Relaxed crystal structures

Th3Pd4 (R-3), relaxed in r2SCAN+rVV10:
{"group": "R-3", "cell": {"a": 13.76, "c": 5.743}, "sites": [["Th", "18f", 0.041, 0.2097, 0.2378], ["Pd", "3a", 0, 0, 0], ["Pd", "3b", 0, 0, 0.5], ["Pd", "18f", 0.0523, 0.4446, 0.3808]]}

Th3Pd5 (P-62m), relaxed in r2SCAN+rVV10:
{"group": "P-62m", "cell": {"a": 7.159, "c": 3.889}, "sites": [["Th", "3g", 0.3526, 0, 0.5], ["Pd", "2c", "1/3", "2/3", 0], ["Pd", "3f", 0.7681, 0, 0]]}

ThPdIn (P-62m), relaxed in r2SCAN+rVV10:
{"group": "P-62m", "cell": {"a": 7.523, "c": 4.223}, "sites": [["Th", "3g", 0.5833, 0, 0.5], ["In", "3f", 0.2451, 0, 0], ["Pd", "2c", "1/3", "2/3", 0], ["Pd", "1b", 0, 0, 0.5]]}

PdThN (P4/nmm), relaxed in r2SCAN+rVV10:
{"group": "P4/nmm", "origin": 2, "cell": {"a": 4.013, "c": 7.252}, "sites": [["Th", "2c", 0.25, 0.25, 0.1628], ["N", "2a", 0.75, 0.25, 0], ["Pd", "2b", 0.75, 0.25, 0.5]]}

ThPd2 (I4/mmm), relaxed in r2SCAN+rVV10:
{"group": "I4/mmm", "cell": {"a": 4.129, "c": 14.528}, "sites": [["Th", "4e", 0, 0, 0.1537], ["Pd", "4c", 0, 0.5, 0], ["Pd", "4e", 0, 0, 0.3663]]}

ThPd2H (I4/mmm), relaxed in r2SCAN+rVV10:
{"group": "I4/mmm", "cell": {"a": 4.106, "c": 14.982}, "sites": [["Th", "4e", 0, 0, 0.1616], ["Pd", "4c", 0, 0.5, 0], ["Pd", "4e", 0, 0, 0.3797], ["H", "4d", 0, 0.5, 0.25]]}

Th2Pd2P (I4/mmm), relaxed in r2SCAN+rVV10:
{"group": "I4/mmm", "cell": {"a": 4.13, "c": 26.451}, "sites": [["Th", "4e", 0, 0, 0.084], ["Th", "4e", 0, 0, 0.3063], ["Pd", "4c", 0, 0.5, 0], ["Pd", "4e", 0, 0, 0.4268], ["P", "4e", 0, 0, 0.1958]]}

Th2Pd2Se (I4/mmm), relaxed in PBE:
{"group": "I4/mmm", "cell": {"a": 4.186, "c": 26.797}, "sites": [["Th", "4e", 0, 0, 0.082], ["Th", "4e", 0, 0, 0.3087], ["Pd", "4c", 0, 0.5, 0], ["Pd", "4e", 0, 0, 0.4256], ["Se", "4e", 0, 0, 0.1956]]}

Th2Pd2Se (I4/mmm), relaxed in r2SCAN+rVV10:
{"group": "I4/mmm", "cell": {"a": 4.159, "c": 26.621}, "sites": [["Th", "4e", 0, 0, 0.0815], ["Th", "4e", 0, 0, 0.3089], ["Pd", "4c", 0, 0.5, 0], ["Pd", "4e", 0, 0, 0.4262], ["Se", "4e", 0, 0, 0.1954]]}

Th2Pd2S (I4/mmm), relaxed in r2SCAN+rVV10:
{"group": "I4/mmm", "cell": {"a": 4.079, "c": 26.386}, "sites": [["Th", "4e", 0, 0, 0.0841], ["Th", "4e", 0, 0, 0.3047], ["Pd", "4c", 0, 0.5, 0], ["Pd", "4e", 0, 0, 0.4248], ["S", "4e", 0, 0, 0.1948]]}
